Relaxed structures from a DFT study of atomic H adsorbed on Ir(211) precovered with 5.5 H per nm²

They can include metastable forms and reference structures, such as a clean host or a free molecule. Learned potentials proposed many of the starting structures, and made any amorphous part.

A slab (H11Ir120), relaxed in rev-vdW-DF2 with the first 60 atoms held:
131
Lattice="13.643 0 0 -2.7286 13.3674 0 0 0 22.5" pbc="T T F"
Ir 6.822 0 6
Ir -0.273 1.337 6
Ir 6.276 2.674 6
Ir -0.819 4.01 6
Ir 5.73 5.347 6
Ir -1.364 6.684 6
Ir 5.184 8.02 6
Ir -1.91 9.357 6
Ir 4.639 10.694 6
Ir -2.456 12.031 6
Ir 2.183 0.446 6.788
Ir 8.732 1.782 6.788
Ir 1.637 3.119 6.788
Ir 8.186 4.456 6.788
Ir 1.091 5.792 6.788
Ir 7.64 7.129 6.788
Ir 0.546 8.466 6.788
Ir 7.094 9.803 6.788
Ir 0 11.139 6.788
Ir 6.549 12.476 6.788
Ir 11.187 0.891 7.575
Ir 4.093 2.228 7.575
Ir 10.642 3.565 7.575
Ir 3.547 4.901 7.575
Ir 10.096 6.238 7.575
Ir 3.002 7.575 7.575
Ir 9.55 8.912 7.575
Ir 2.456 10.248 7.575
Ir 9.004 11.585 7.575
Ir 1.91 12.922 7.575
Ir 0 0 8.363
Ir 6.549 1.337 8.363
Ir -0.546 2.674 8.363
Ir 6.003 4.01 8.363
Ir -1.091 5.347 8.363
Ir 5.457 6.684 8.363
Ir -1.637 8.02 8.363
Ir 4.912 9.357 8.363
Ir -2.183 10.694 8.363
Ir 4.366 12.031 8.363
Ir 9.004 0.446 9.151
Ir 1.91 1.782 9.151
Ir 8.459 3.119 9.151
Ir 1.364 4.456 9.151
Ir 7.913 5.792 9.151
Ir 0.819 7.129 9.151
Ir 7.367 8.466 9.151
Ir 0.273 9.803 9.151
Ir 6.822 11.139 9.151
Ir -0.273 12.476 9.151
Ir 4.366 0.891 9.938
Ir 10.914 2.228 9.938
Ir 3.82 3.565 9.938
Ir 10.369 4.901 9.938
Ir 3.274 6.238 9.938
Ir 9.823 7.575 9.938
Ir 2.729 8.912 9.938
Ir 9.277 10.248 9.938
Ir 2.183 11.585 9.938
Ir 8.732 12.922 9.938
Ir 13.343 1.333 10.716
Ir 6.249 2.669 10.714
Ir 12.796 4.007 10.715
Ir 5.703 5.346 10.719
Ir 12.254 6.681 10.713
Ir 5.16 8.016 10.719
Ir 11.705 9.353 10.715
Ir 4.611 10.691 10.715
Ir 11.159 12.026 10.715
Ir 4.065 13.363 10.715
Ir 2.151 0.439 11.461
Ir 8.699 1.777 11.464
Ir 1.605 3.113 11.462
Ir 8.153 4.453 11.465
Ir 1.059 5.787 11.463
Ir 7.606 7.12 11.469
Ir 0.513 8.46 11.463
Ir 7.062 9.795 11.461
Ir -0.032 11.133 11.461
Ir 6.517 12.471 11.461
Ir 11.197 0.895 12.274
Ir 4.103 2.229 12.275
Ir 10.652 3.568 12.273
Ir 3.554 4.902 12.279
Ir 10.103 6.244 12.274
Ir 3.019 7.574 12.28
Ir 9.559 8.914 12.275
Ir 2.467 10.25 12.276
Ir 9.016 11.591 12.273
Ir 1.92 12.923 12.276
Ir 0.006 0.002 13.121
Ir 6.555 1.336 13.121
Ir -0.542 2.675 13.12
Ir 6.006 3.983 13.098
Ir -1.088 5.348 13.119
Ir -1.632 8.022 13.124
Ir 4.918 9.368 13.116
Ir -2.176 10.697 13.12
Ir 4.372 12.033 13.12
Ir 5.442 6.694 13.18
Ir 8.973 0.442 13.779
Ir 1.874 1.774 13.777
Ir 8.43 3.109 13.781
Ir 1.323 4.449 13.778
Ir 7.896 5.776 13.817
Ir 0.778 7.124 13.778
Ir 7.346 8.497 13.78
Ir 0.238 9.798 13.777
Ir 6.791 11.14 13.779
Ir -0.306 12.471 13.778
Ir 10.274 4.88 14.549
Ir 8.636 12.907 14.55
Ir 4.263 0.871 14.552
Ir 10.818 2.209 14.55
Ir 3.71 3.541 14.552
Ir 3.15 6.215 14.56
H 6.301 6.251 14.63
Ir 9.739 7.567 14.554
Ir 2.623 8.893 14.552
Ir 9.188 10.238 14.552
Ir 2.081 11.565 14.551
H 11.571 0.974 15.62
H 4.464 2.307 15.623
H 11.033 3.644 15.618
H 3.891 4.969 15.633
H 10.502 6.323 15.608
H 3.336 7.645 15.639
H 9.958 9 15.615
H 2.829 10.324 15.623
H 9.389 11.671 15.622
H 2.284 12.998 15.621

A slab (H11Ir120), relaxed in rev-vdW-DF2 with the first 60 atoms held:
131
Lattice="13.643 0 0 -2.7286 13.3674 0 0 0 22.5" pbc="T T F"
Ir 6.822 0 6
Ir -0.273 1.337 6
Ir 6.276 2.674 6
Ir -0.819 4.01 6
Ir 5.73 5.347 6
Ir -1.364 6.684 6
Ir 5.184 8.02 6
Ir -1.91 9.357 6
Ir 4.639 10.694 6
Ir -2.456 12.031 6
Ir 2.183 0.446 6.788
Ir 8.732 1.782 6.788
Ir 1.637 3.119 6.788
Ir 8.186 4.456 6.788
Ir 1.091 5.792 6.788
Ir 7.64 7.129 6.788
Ir 0.546 8.466 6.788
Ir 7.094 9.803 6.788
Ir 0 11.139 6.788
Ir 6.549 12.476 6.788
Ir 11.187 0.891 7.575
Ir 4.093 2.228 7.575
Ir 10.642 3.565 7.575
Ir 3.547 4.901 7.575
Ir 10.096 6.238 7.575
Ir 3.002 7.575 7.575
Ir 9.55 8.912 7.575
Ir 2.456 10.248 7.575
Ir 9.004 11.585 7.575
Ir 1.91 12.922 7.575
Ir 0 0 8.363
Ir 6.549 1.337 8.363
Ir -0.546 2.674 8.363
Ir 6.003 4.01 8.363
Ir -1.091 5.347 8.363
Ir 5.457 6.684 8.363
Ir -1.637 8.02 8.363
Ir 4.912 9.357 8.363
Ir -2.183 10.694 8.363
Ir 4.366 12.031 8.363
Ir 9.004 0.446 9.151
Ir 1.91 1.782 9.151
Ir 8.459 3.119 9.151
Ir 1.364 4.456 9.151
Ir 7.913 5.792 9.151
Ir 0.819 7.129 9.151
Ir 7.367 8.466 9.151
Ir 0.273 9.803 9.151
Ir 6.822 11.139 9.151
Ir -0.273 12.476 9.151
Ir 4.366 0.891 9.938
Ir 10.914 2.228 9.938
Ir 3.82 3.565 9.938
Ir 10.369 4.901 9.938
Ir 3.274 6.238 9.938
Ir 9.823 7.575 9.938
Ir 2.729 8.912 9.938
Ir 9.277 10.248 9.938
Ir 2.183 11.585 9.938
Ir 8.732 12.922 9.938
Ir 13.34 1.332 10.716
Ir 6.246 2.669 10.716
Ir 12.797 4.007 10.718
Ir 5.701 5.342 10.715
Ir 12.253 6.679 10.711
Ir 5.155 8.015 10.715
Ir 11.705 9.351 10.719
Ir 4.611 10.691 10.717
Ir 11.158 12.026 10.716
Ir 4.066 13.361 10.717
Ir 2.149 0.439 11.46
Ir 8.697 1.776 11.464
Ir 1.597 3.111 11.472
Ir 8.152 4.447 11.461
Ir 1.059 5.787 11.461
Ir 7.606 7.124 11.461
Ir 0.513 8.461 11.461
Ir 7.06 9.795 11.464
Ir -0.041 11.131 11.472
Ir 6.516 12.47 11.464
Ir 11.197 0.907 12.269
Ir 4.1 2.23 12.274
Ir 10.645 3.572 12.28
Ir 3.554 4.904 12.275
Ir 10.108 6.241 12.265
Ir 3.011 7.578 12.274
Ir 9.556 8.906 12.28
Ir 2.466 10.251 12.277
Ir 9.021 11.575 12.269
Ir 1.921 12.923 12.275
Ir 13.64 0 13.119
Ir 6.557 1.338 13.117
Ir 6.005 4.013 13.121
Ir -1.088 5.357 13.12
Ir 5.46 6.682 13.121
Ir -1.63 8.014 13.12
Ir 4.918 9.359 13.115
Ir 4.37 12.033 13.118
Ir -0.521 2.678 13.163
Ir -2.159 10.7 13.163
Ir 8.986 0.44 13.791
Ir 1.897 1.769 13.781
Ir 8.416 3.115 13.779
Ir 1.343 4.465 13.781
Ir 7.87 5.785 13.772
Ir 0.79 7.125 13.782
Ir 7.327 8.456 13.779
Ir 0.258 9.789 13.781
Ir 6.803 11.139 13.791
Ir -0.29 12.485 13.78
Ir 10.802 2.214 14.537
Ir 10.247 4.897 14.55
Ir 9.709 7.533 14.55
Ir 9.168 10.218 14.539
Ir 8.616 12.899 14.514
Ir 4.282 0.875 14.554
Ir 3.73 3.548 14.552
Ir 3.185 6.224 14.552
Ir 2.64 8.893 14.553
Ir 2.092 11.567 14.554
H 12.576 2.447 14.829
H 10.888 10.706 14.829
H 4.488 2.313 15.62
H 3.938 4.982 15.62
H 10.445 6.311 15.65
H 3.388 7.654 15.627
H 2.847 10.328 15.621
H 2.304 12.998 15.623
H 10.84 3.638 15.664
H 9.761 8.924 15.665
H 9.469 13.076 15.866
